Relaxed structures: P42/mnm RuO2(100) on Fm-3m Na2Te(111)

8 cells of RuO2(100) on 5 of Na2Te(111), with [010] along [1-21]; the film is strained by +2.6% and −1.0% in the plane and −0.7% along its normal. The learned potential PET-MAD placed the film on the substrate, for up to three pairs of terminations. DFT then relaxed up to 6 Å on each side of the interface, with the rest of the substrate held and the rest of the film rigid, and the same atoms of each slab alone.

The interface (50 Na, 96 O, 48 Ru and 25 Te atoms), relaxed in r2SCAN+rVV10:
219
Lattice="0 8.8469 0 -12.7694 -4.4234 0 0 0 46.08" pbc="T T F"
Na -10.213 -2.946 6.877
Na -12.767 1.477 6.877
Na -7.659 1.477 6.877
Na -2.552 1.477 6.877
Na -5.106 5.901 6.877
Te -12.765 -1.472 7.746
Te -7.657 -1.472 7.746
Te -10.211 2.951 7.746
Te -5.104 2.951 7.746
Te -2.55 7.375 7.746
Na -12.762 -4.418 8.847
Na -10.208 0.006 8.847
Na -5.101 0.006 8.847
Na -7.655 4.429 8.847
Na -2.547 4.429 8.847
Na -7.666 -1.478 10.909
Na -10.22 2.946 10.909
Na -5.112 2.945 10.909
Na -0.004 2.945 10.909
Na -2.558 7.369 10.909
Te -10.216 0 11.958
Te -5.108 0 11.958
Te 0 0 11.958
Te -7.662 4.424 11.958
Te -2.554 4.423 11.958
Na -10.216 -2.949 13
Na -7.662 1.474 13
Na -2.554 1.474 13
Na -5.108 5.898 13
Na 0 5.898 13
Na -10.216 0 15.085
Na -5.108 0 15.085
Na 0 0 15.085
Na -7.662 4.424 15.085
Na -2.554 4.423 15.085
Te -10.216 -2.949 16.128
Te -7.662 1.474 16.128
Te -2.554 1.474 16.128
Te -5.108 5.898 16.128
Te 0 5.898 16.128
Na -7.662 -1.474 17.171
Na -10.216 2.949 17.171
Na -5.108 2.949 17.171
Na 0 2.949 17.171
Na -2.554 7.372 17.171
Na -10.216 -2.949 19.256
Na -7.662 1.474 19.256
Na -2.554 1.474 19.256
Na -5.108 5.898 19.256
Na 0 5.898 19.256
Te -7.662 -1.474 20.299
Te -10.216 2.949 20.299
Te -5.108 2.949 20.299
Te 0 2.949 20.299
Te -2.554 7.372 20.299
Na -10.23 -0.007 21.249
Na -12.758 4.417 21.24
Na -5.107 -0.001 21.298
Na -7.686 4.425 21.281
Na -2.529 4.424 21.279
Na -7.597 -1.445 23.546
Na -10.181 2.906 23.495
Na -0.032 2.903 23.49
Na -5.112 3.023 23.49
Na -2.624 7.395 23.54
Te -10.262 -0.018 24.31
Te -12.735 4.401 24.292
Te -5.107 0.156 24.407
Te -7.698 4.498 24.383
Te -2.515 4.488 24.379
Na -10.263 -3.063 24.895
Na -12.736 1.366 24.88
Na -7.781 1.444 25.105
Na -2.435 1.434 25.082
Na -5.1 5.932 25.22
O -9.901 2.827 26.221
O -0.261 2.828 26.217
O -6.763 -1.652 26.31
O -3.397 7.203 26.301
O -6.582 2.634 26.465
O -3.573 2.621 26.477
O -9.827 -1.911 26.612
O -0.32 6.933 26.62
Ru -5.079 -0.879 27.122
Ru -8.255 3.496 27.121
Ru -1.9 3.488 27.121
Ru -11.452 -0.998 27.169
Ru -11.471 3.418 27.182
Ru -8.273 -1.049 27.309
Ru -1.881 7.803 27.297
Ru -5.077 3.36 27.365
O -9.871 4.425 27.943
O -0.283 4.425 27.938
O -9.862 -0.016 27.988
O -6.676 0 27.986
O -3.478 0 27.983
O -0.29 -0.018 27.992
O -6.672 4.416 27.989
O -3.482 4.415 27.988
O -11.485 -2.249 28.613
O -11.438 2.17 28.617
O -8.275 2.194 28.588
O -1.881 2.193 28.589
O -5.078 6.621 28.574
O -8.244 -2.282 28.678
O -5.079 2.136 28.716
O -1.912 6.567 28.671
Ru -9.878 -3.163 29.414
Ru -9.857 1.314 29.405
Ru -6.698 1.28 29.435
Ru -3.459 1.279 29.434
Ru -0.297 1.316 29.403
Ru -6.651 5.723 29.426
Ru -3.504 5.724 29.423
Ru -0.28 5.682 29.412
O -11.455 0.404 30.247
O -8.284 0.405 30.249
O -1.872 0.406 30.248
O -11.471 4.828 30.247
O -5.078 0.399 30.276
O -8.27 4.823 30.262
O -5.076 4.827 30.251
O -1.887 4.824 30.26
O -9.872 -1.814 30.803
O -6.668 -1.8 30.818
O -9.866 2.628 30.809
O -6.684 2.618 30.818
O -3.471 2.617 30.817
O -0.29 2.628 30.809
O -3.487 7.049 30.816
O -0.284 7.032 30.801
Ru -11.46 -0.943 31.645
Ru -8.273 -0.947 31.648
Ru -11.465 3.479 31.645
Ru -1.883 7.901 31.647
Ru -5.078 -0.942 31.655
Ru -8.271 3.483 31.651
Ru -5.077 3.477 31.652
Ru -1.885 3.482 31.65
O -9.866 -0.088 32.496
O -6.674 -0.088 32.496
O -3.482 -0.088 32.496
O -0.289 -0.088 32.496
O -9.866 4.336 32.496
O -6.674 4.336 32.496
O -3.482 4.336 32.496
O -0.289 4.336 32.496
O -11.463 -2.299 33.006
O -8.27 -2.299 33.006
O -11.463 2.124 33.006
O -8.27 2.124 33.006
O -5.078 2.124 33.006
O -1.886 2.124 33.006
O -5.078 6.548 33.006
O -1.886 6.548 33.006
Ru -9.866 -3.154 33.86
Ru -9.866 1.27 33.86
Ru -6.674 1.27 33.86
Ru -3.482 1.27 33.86
Ru -0.289 1.27 33.86
Ru -6.674 5.693 33.86
Ru -3.482 5.693 33.86
Ru -0.289 5.693 33.86
O -11.462 0.421 34.708
O -8.269 0.421 34.708
O -5.077 0.421 34.708
O -1.885 0.421 34.708
O -11.462 4.845 34.708
O -8.269 4.845 34.708
O -5.077 4.845 34.708
O -1.885 4.845 34.708
O -9.866 -1.79 35.235
O -6.673 -1.79 35.235
O -9.866 2.633 35.235
O -6.673 2.633 35.235
O -3.481 2.633 35.235
O -0.288 2.633 35.235
O -3.481 7.057 35.235
O -0.288 7.057 35.235
Ru -11.462 -0.937 36.087
Ru -8.27 -0.937 36.087
Ru -5.077 -0.937 36.087
Ru -11.462 3.487 36.087
Ru -8.27 3.487 36.087
Ru -5.077 3.487 36.087
Ru -1.885 3.487 36.087
Ru -1.885 7.91 36.087
O -9.866 -0.091 36.939
O -6.674 -0.091 36.939
O -3.482 -0.091 36.939
O -0.289 -0.091 36.939
O -9.866 4.332 36.939
O -6.674 4.332 36.939
O -3.482 4.332 36.939
O -0.289 4.332 36.939
O -11.461 -2.273 37.475
O -8.269 -2.273 37.475
O -11.461 2.15 37.475
O -8.269 2.15 37.475
O -5.077 2.15 37.475
O -1.884 2.15 37.475
O -5.077 6.574 37.475
O -1.884 6.574 37.475
Ru -9.868 -3.235 38.315
Ru -9.868 1.189 38.315
Ru -6.676 1.189 38.315
Ru -3.483 1.189 38.315
Ru -0.291 1.189 38.315
Ru -6.676 5.612 38.315
Ru -3.483 5.612 38.315
Ru -0.291 5.612 38.315
O -11.463 -3.804 39.21
O -11.463 0.619 39.21
O -8.271 0.619 39.21
O -5.078 0.619 39.21
O -1.886 0.619 39.21
O -8.271 5.043 39.21
O -5.078 5.043 39.21
O -1.886 5.043 39.21

The strained slab of P42/mnm RuO2(100) alone (96 O and 48 Ru atoms), relaxed in r2SCAN+rVV10:
144
Lattice="0 8.8469 0 -12.7694 -4.4234 0 0 0 25.92" pbc="T T F"
O -9.869 -1.553 6.495
O -6.676 -1.553 6.495
O -9.869 2.87 6.495
O -6.676 2.871 6.495
O -3.484 2.87 6.495
O -0.292 2.87 6.495
O -3.484 7.294 6.495
O -0.291 7.294 6.495
Ru -11.464 -1.006 7.406
Ru -8.272 -1.006 7.406
Ru -5.08 -1.006 7.406
Ru -11.464 3.417 7.406
Ru -8.272 3.417 7.406
Ru -5.08 3.418 7.406
Ru -1.888 3.417 7.406
Ru -1.887 7.841 7.406
O -9.867 -0.043 8.247
O -6.674 -0.043 8.247
O -3.482 -0.043 8.247
O -0.29 -0.043 8.247
O -9.867 4.381 8.247
O -6.675 4.381 8.247
O -3.482 4.381 8.247
O -0.29 4.38 8.247
O -11.464 -2.293 8.783
O -8.271 -2.293 8.783
O -11.464 2.131 8.783
O -8.272 2.131 8.783
O -5.079 2.131 8.783
O -1.887 2.131 8.783
O -5.079 6.554 8.783
O -1.887 6.554 8.783
Ru -9.868 -3.135 9.629
Ru -9.868 1.288 9.629
Ru -6.675 1.288 9.629
Ru -3.483 1.288 9.629
Ru -0.291 1.288 9.629
Ru -6.675 5.711 9.629
Ru -3.483 5.712 9.629
Ru -0.291 5.711 9.629
O -11.464 0.425 10.48
O -8.271 0.426 10.481
O -5.079 0.426 10.481
O -1.887 0.426 10.481
O -11.464 4.849 10.48
O -8.271 4.849 10.48
O -5.079 4.849 10.481
O -1.887 4.849 10.48
O -9.867 -1.787 11.003
O -6.675 -1.787 11.003
O -9.867 2.636 11.003
O -6.675 2.636 11.003
O -3.483 2.636 11.003
O -0.29 2.636 11.003
O -3.483 7.06 11.003
O -0.29 7.06 11.003
Ru -11.463 -0.938 11.856
Ru -8.271 -0.938 11.856
Ru -5.079 -0.938 11.856
Ru -11.463 3.485 11.856
Ru -8.271 3.485 11.856
Ru -5.079 3.485 11.856
Ru -1.886 3.485 11.856
Ru -1.886 7.908 11.856
O -9.867 -0.082 12.703
O -6.675 -0.082 12.703
O -3.483 -0.082 12.703
O -0.29 -0.082 12.703
O -9.867 4.341 12.703
O -6.675 4.341 12.703
O -3.483 4.341 12.703
O -0.29 4.341 12.703
O -11.464 -2.294 13.213
O -8.271 -2.294 13.213
O -11.464 2.13 13.213
O -8.271 2.13 13.213
O -5.079 2.13 13.213
O -1.887 2.13 13.213
O -5.079 6.553 13.213
O -1.887 6.553 13.213
Ru -9.867 -3.148 14.067
Ru -9.867 1.275 14.067
Ru -6.675 1.275 14.067
Ru -3.482 1.275 14.067
Ru -0.29 1.275 14.067
Ru -6.675 5.699 14.067
Ru -3.482 5.699 14.067
Ru -0.29 5.699 14.067
O -11.463 0.427 14.915
O -8.27 0.427 14.915
O -5.078 0.427 14.915
O -1.886 0.427 14.915
O -11.463 4.85 14.915
O -8.27 4.85 14.915
O -5.078 4.85 14.915
O -1.886 4.85 14.915
O -9.867 -1.785 15.441
O -6.674 -1.785 15.441
O -9.867 2.639 15.441
O -6.674 2.639 15.441
O -3.482 2.639 15.441
O -0.289 2.639 15.441
O -3.482 7.062 15.441
O -0.289 7.062 15.441
Ru -11.463 -0.931 16.294
Ru -8.271 -0.931 16.294
Ru -5.078 -0.931 16.294
Ru -11.463 3.492 16.294
Ru -8.271 3.492 16.294
Ru -5.078 3.492 16.294
Ru -1.886 3.492 16.294
Ru -1.886 7.916 16.294
O -9.867 -0.085 17.146
O -6.675 -0.085 17.146
O -3.482 -0.085 17.146
O -0.29 -0.085 17.146
O -9.867 4.338 17.146
O -6.675 4.338 17.146
O -3.482 4.338 17.146
O -0.29 4.338 17.146
O -11.462 -2.268 17.682
O -8.27 -2.268 17.682
O -11.462 2.156 17.682
O -8.27 2.156 17.682
O -5.078 2.156 17.682
O -1.885 2.156 17.682
O -5.078 6.579 17.682
O -1.885 6.579 17.682
Ru -9.869 -3.229 18.522
Ru -9.869 1.194 18.522
Ru -6.676 1.194 18.522
Ru -3.484 1.194 18.522
Ru -0.292 1.194 18.522
Ru -6.676 5.618 18.522
Ru -3.484 5.618 18.522
Ru -0.292 5.618 18.522
O -11.464 -3.799 19.417
O -11.464 0.625 19.417
O -8.272 0.625 19.417
O -5.079 0.625 19.417
O -1.887 0.625 19.417
O -8.272 5.048 19.417
O -5.079 5.048 19.417
O -1.887 5.048 19.417
